Relaxed surfaces of LaZn2PN4 (I-42m)

Miller indices refer to the conventional cell with roughly a = 5.3 Å, c = 7.1 Å. A slab's termination, or an adsorbate's site, needn't be the most stable one. Unless it was free, the lattice is the bulk crystal's, which may come from another functional.

A (001) slab (3 La, 12 N, 3 P and 6 Zn atoms), relaxed in r2SCAN:
24
Lattice="5.23 0 0 0 5.23 0 0 0 26.1106" pbc="T T F"
Zn 0 2.615 8.177
N 1.529 1.698 8.656
N 3.701 3.532 8.656
P 2.615 2.615 9.513
La 0 0 9.666
N 3.54 1.615 10.504
N 1.69 3.615 10.504
Zn 2.615 0 11.29
Zn 0 2.615 11.307
N 0.955 0.969 12.11
N 4.275 4.261 12.11
P 0 0 13.055
La 2.615 2.615 13.055
N 4.275 0.969 14
N 0.955 4.261 14
Zn 2.615 0 14.82
Zn 0 2.615 14.804
N 1.69 1.615 15.607
N 3.54 3.615 15.607
La 0 0 16.444
P 2.615 2.615 16.598
N 3.701 1.698 17.454
N 1.529 3.532 17.454
Zn 0 2.615 17.933

A (001) slab with CO added as an adsorbate (1 C, 6 La, 24 N, 1 O, 6 P and 12 Zn atoms), relaxed in r2SCAN with the first 26 atoms held:
50
Lattice="5.23 5.23 0 -5.23 5.23 0 0 0 26.1106" pbc="T T F"
Zn 0 2.615 6.927
Zn 0 7.845 6.927
N 1.529 1.698 7.406
N -1.529 3.532 7.406
N 1.529 6.928 7.406
N -1.529 8.762 7.406
P -2.615 2.615 8.263
P 2.615 2.615 8.263
La 0 0 8.416
La 0 5.23 8.416
N -3.54 3.615 9.254
N 1.69 3.615 9.254
N -1.69 6.845 9.254
N 3.54 6.845 9.254
Zn -2.615 5.23 10.04
Zn 2.615 5.23 10.04
Zn 0 2.615 10.057
Zn 0 7.845 10.057
N 0.955 0.969 10.86
N -0.955 4.261 10.86
N 0.955 6.199 10.86
N -0.955 9.491 10.86
P 0 0 11.805
La -2.615 2.615 11.805
La 2.615 2.615 11.805
P 0 5.23 11.805
N 0.974 4.274 12.749
N 4.253 6.186 12.732
N -0.959 6.204 12.76
N 0.952 9.488 12.753
Zn 0.009 7.858 13.49
Zn 0.003 2.57 13.56
Zn -2.66 5.217 13.59
Zn 2.618 5.255 13.564
N -1.609 3.612 14.271
N 3.501 3.55 14.34
N -3.611 6.797 14.428
N 1.685 6.915 14.369
La -0.055 5.37 15.217
P -2.504 2.643 15.294
P 2.454 2.689 15.289
La -0.044 10.239 15.429
N -1.488 1.62 16.118
N 1.418 3.657 16.103
N -3.346 3.632 16.277
N -1.731 7.012 16.327
Zn -0.033 2.633 16.581
C -0.966 7.709 17.129
Zn 0.989 7.684 17.407
O -1.051 8.96 17.369

A (001) slab with CO added as an adsorbate (1 C, 6 La, 24 N, 1 O, 6 P and 12 Zn atoms), relaxed in r2SCAN with the first 26 atoms held:
50
Lattice="5.23 5.23 0 -5.23 5.23 0 0 0 26.1106" pbc="T T F"
Zn 0 2.615 6.927
Zn 0 7.845 6.927
N 1.529 1.698 7.406
N -1.529 3.532 7.406
N 1.529 6.928 7.406
N -1.529 8.762 7.406
P -2.615 2.615 8.263
P 2.615 2.615 8.263
La 0 0 8.416
La 0 5.23 8.416
N -3.54 3.615 9.254
N 1.69 3.615 9.254
N -1.69 6.845 9.254
N 3.54 6.845 9.254
Zn -2.615 5.23 10.04
Zn 2.615 5.23 10.04
Zn 0 2.615 10.057
Zn 0 7.845 10.057
N 0.955 0.969 10.86
N -0.955 4.261 10.86
N 0.955 6.199 10.86
N -0.955 9.491 10.86
P 0 0 11.805
La -2.615 2.615 11.805
La 2.615 2.615 11.805
P 0 5.23 11.805
N -0.961 0.971 12.733
N 0.956 4.265 12.751
N -0.96 6.198 12.757
N 0.954 9.493 12.765
Zn 2.619 5.257 13.525
Zn 0.009 7.834 13.482
Zn -0.014 2.589 13.6
Zn -2.62 5.216 13.612
N 3.477 3.571 14.237
N 1.722 6.895 14.321
N -1.628 3.642 14.403
N -3.587 6.783 14.456
La 0.031 5.369 15.234
P 2.519 2.696 15.274
La -0.024 10.224 15.307
P -2.538 2.596 15.353
N -1.448 1.586 16.111
N 1.49 3.649 16.111
N -1.479 7.225 16.213
N 1.696 8.693 16.317
Zn 0.037 2.588 16.588
Zn 0.615 7.731 17.495
C -1.341 7.194 17.572
O -2.186 7.154 18.437

A (001) slab with CO added as an adsorbate (1 C, 6 La, 24 N, 1 O, 6 P and 12 Zn atoms), relaxed in r2SCAN with the first 26 atoms held:
50
Lattice="5.23 5.23 0 -5.23 5.23 0 0 0 26.1106" pbc="T T F"
Zn 0 2.615 6.927
Zn 0 7.845 6.927
N 1.529 1.698 7.406
N -1.529 3.532 7.406
N 1.529 6.928 7.406
N -1.529 8.762 7.406
P -2.615 2.615 8.263
P 2.615 2.615 8.263
La 0 0 8.416
La 0 5.23 8.416
N -3.54 3.615 9.254
N 1.69 3.615 9.254
N -1.69 6.845 9.254
N 3.54 6.845 9.254
Zn -2.615 5.23 10.04
Zn 2.615 5.23 10.04
Zn 0 2.615 10.057
Zn 0 7.845 10.057
N 0.955 0.969 10.86
N -0.955 4.261 10.86
N 0.955 6.199 10.86
N -0.955 9.491 10.86
P 0 0 11.805
La -2.615 2.615 11.805
La 2.615 2.615 11.805
P 0 5.23 11.805
N 0.958 9.485 12.722
N 0.963 4.249 12.752
N -0.952 6.21 12.758
N 4.277 6.179 12.769
Zn 0.001 2.518 13.601
Zn -2.773 5.247 13.62
Zn 2.622 5.229 13.569
Zn 0.058 7.865 13.569
N -1.746 3.618 14.174
N -1.674 8.784 14.305
N 1.728 6.823 14.44
N -3.568 6.836 14.608
La -0.095 5.172 15.052
P -2.567 2.713 15.3
P -2.398 7.738 15.359
La 5.001 5.134 15.518
N -1.36 1.973 16.169
N -1.287 6.91 16.175
N 1.594 8.845 16.16
N 1.848 3.482 16.449
Zn 0.117 2.792 16.814
C 2.247 4.733 16.761
Zn 0.451 7.468 16.811
O 1.263 5.461 17.23

A (001) slab with CO added as an adsorbate (1 C, 6 La, 24 N, 1 O, 6 P and 12 Zn atoms), relaxed in r2SCAN with the first 26 atoms held:
50
Lattice="5.23 5.23 0 -5.23 5.23 0 0 0 26.1106" pbc="T T F"
Zn 0 2.615 6.927
Zn 0 7.845 6.927
N 1.529 1.698 7.406
N -1.529 3.532 7.406
N 1.529 6.928 7.406
N -1.529 8.762 7.406
P -2.615 2.615 8.263
P 2.615 2.615 8.263
La 0 0 8.416
La 0 5.23 8.416
N -3.54 3.615 9.254
N 1.69 3.615 9.254
N -1.69 6.845 9.254
N 3.54 6.845 9.254
Zn -2.615 5.23 10.04
Zn 2.615 5.23 10.04
Zn 0 2.615 10.057
Zn 0 7.845 10.057
N 0.955 0.969 10.86
N -0.955 4.261 10.86
N 0.955 6.199 10.86
N -0.955 9.491 10.86
P 0 0 11.805
La -2.615 2.615 11.805
La 2.615 2.615 11.805
P 0 5.23 11.805
N -0.953 6.2 12.742
N 0.955 9.484 12.744
N -0.965 0.971 12.754
N 0.956 4.268 12.763
Zn 0.01 2.631 13.478
Zn -2.607 5.241 13.514
Zn 2.587 5.222 13.633
Zn -0.015 7.829 13.606
N -1.746 3.571 14.283
N -3.506 6.877 14.253
N 3.578 3.636 14.412
N 1.655 6.791 14.513
La -0.011 0.174 15.202
P -2.757 2.757 15.312
P -2.59 7.805 15.317
La -0.05 5.04 15.358
N -1.532 6.834 16.149
N 1.379 8.942 16.051
N 1.545 3.401 16.211
N -1.627 2.281 16.489
Zn -0.09 7.916 16.561
C 3.606 6.361 17.136
Zn 0.533 2.483 17.434
O -0.547 0.99 17.912

A (001) slab (6 La, 24 N, 6 P and 12 Zn atoms), relaxed in r2SCAN with the first 26 atoms held:
48
Lattice="5.23 5.23 0 -5.23 5.23 0 0 0 26.1106" pbc="T T F"
Zn 0 2.615 6.927
Zn 0 7.845 6.927
N 1.529 1.698 7.406
N -1.529 3.532 7.406
N 1.529 6.928 7.406
N -1.529 8.762 7.406
P -2.615 2.615 8.263
P 2.615 2.615 8.263
La 0 0 8.416
La 0 5.23 8.416
N -3.54 3.615 9.254
N 1.69 3.615 9.254
N -1.69 6.845 9.254
N 3.54 6.845 9.254
Zn -2.615 5.23 10.04
Zn 2.615 5.23 10.04
Zn 0 2.615 10.057
Zn 0 7.845 10.057
N 0.955 0.969 10.86
N -0.955 4.261 10.86
N 0.955 6.199 10.86
N -0.955 9.491 10.86
P 0 0 11.805
La -2.615 2.615 11.805
La 2.615 2.615 11.805
P 0 5.23 11.805
N 0.956 4.261 12.75
N -0.956 0.969 12.75
N -0.955 6.199 12.751
N 0.955 9.491 12.751
Zn 0.001 2.616 13.554
Zn -2.615 5.231 13.571
Zn 2.613 5.23 13.57
Zn 0 7.845 13.555
N -1.691 3.615 14.355
N 3.539 3.617 14.359
N -3.54 6.847 14.354
N 1.69 6.844 14.357
La -0.002 0.004 15.192
La -0.001 5.23 15.195
P -2.616 2.617 15.347
P 2.613 2.616 15.348
N -1.533 1.702 16.208
N 1.525 3.532 16.203
N -1.532 6.929 16.205
N 1.525 8.767 16.198
Zn -0.003 2.616 16.688
Zn -0.003 7.848 16.679

A (001) slab (6 La, 24 N, 6 P and 12 Zn atoms), relaxed in HSE06+D4 with the first 26 atoms held:
48
Lattice="5.23 5.23 0 -5.23 5.23 0 0 0 26.1106" pbc="T T F"
Zn 0 2.615 6.927
Zn 0 7.845 6.927
N 1.529 1.698 7.406
N -1.529 3.532 7.406
N 1.529 6.928 7.406
N -1.529 8.762 7.406
P -2.615 2.615 8.263
P 2.615 2.615 8.263
La 0 0 8.416
La 0 5.23 8.416
N -3.54 3.615 9.254
N 1.69 3.615 9.254
N -1.69 6.845 9.254
N 3.54 6.845 9.254
Zn -2.615 5.23 10.04
Zn 2.615 5.23 10.04
Zn 0 2.615 10.057
Zn 0 7.845 10.057
N 0.955 0.969 10.86
N -0.955 4.261 10.86
N 0.955 6.199 10.86
N -0.955 9.491 10.86
P 0 0 11.805
La -2.615 2.615 11.805
La 2.615 2.615 11.805
P 0 5.23 11.805
N -0.956 0.968 12.733
N 0.956 4.262 12.733
N -0.956 6.198 12.733
N 0.956 9.492 12.733
Zn 0 2.615 13.508
Zn -2.615 5.23 13.524
Zn 2.615 5.23 13.524
Zn 0 7.845 13.508
N -1.688 3.613 14.288
N 3.542 3.613 14.288
N -3.542 6.848 14.288
N 1.688 6.848 14.288
La 0 0 15.104
La 0 5.23 15.104
P -2.615 2.615 15.268
P 2.615 2.615 15.268
N -1.526 1.694 16.109
N 1.526 3.536 16.109
N -1.526 6.924 16.109
N 1.526 8.766 16.109
Zn 0 2.615 16.603
Zn 0 7.845 16.603

A (001) slab with CO added as an adsorbate (1 C, 6 La, 24 N, 1 O, 6 P and 12 Zn atoms), relaxed in HSE06+D4 with the first 26 atoms held:
50
Lattice="5.23 5.23 0 -5.23 5.23 0 0 0 26.1106" pbc="T T F"
Zn 0 2.615 6.927
Zn 0 7.845 6.927
N 1.529 1.698 7.406
N -1.529 3.532 7.406
N 1.529 6.928 7.406
N -1.529 8.762 7.406
P -2.615 2.615 8.263
P 2.615 2.615 8.263
La 0 0 8.416
La 0 5.23 8.416
N -3.54 3.615 9.254
N 1.69 3.615 9.254
N -1.69 6.845 9.254
N 3.54 6.845 9.254
Zn -2.615 5.23 10.04
Zn 2.615 5.23 10.04
Zn 0 2.615 10.057
Zn 0 7.845 10.057
N 0.955 0.969 10.86
N -0.955 4.261 10.86
N 0.955 6.199 10.86
N -0.955 9.491 10.86
P 0 0 11.805
La -2.615 2.615 11.805
La 2.615 2.615 11.805
P 0 5.23 11.805
N 0.974 4.276 12.734
N -0.959 6.204 12.742
N 4.252 6.185 12.716
N 0.95 9.489 12.739
Zn 0.009 7.854 13.445
Zn 0.005 2.57 13.508
Zn -2.659 5.219 13.541
Zn 2.616 5.258 13.519
N -1.608 3.609 14.191
N 3.502 3.549 14.264
N 1.682 6.919 14.309
N -3.61 6.805 14.353
La -0.046 5.354 15.125
P -2.498 2.649 15.213
P 2.458 2.691 15.209
La -0.049 10.248 15.321
N -1.481 1.626 16.026
N 1.42 3.658 16.013
N -3.33 3.652 16.183
N -1.726 7 16.224
Zn -0.026 2.629 16.513
C -0.946 7.691 17.008
O -1.026 8.942 17.233
Zn 1.011 7.706 17.314
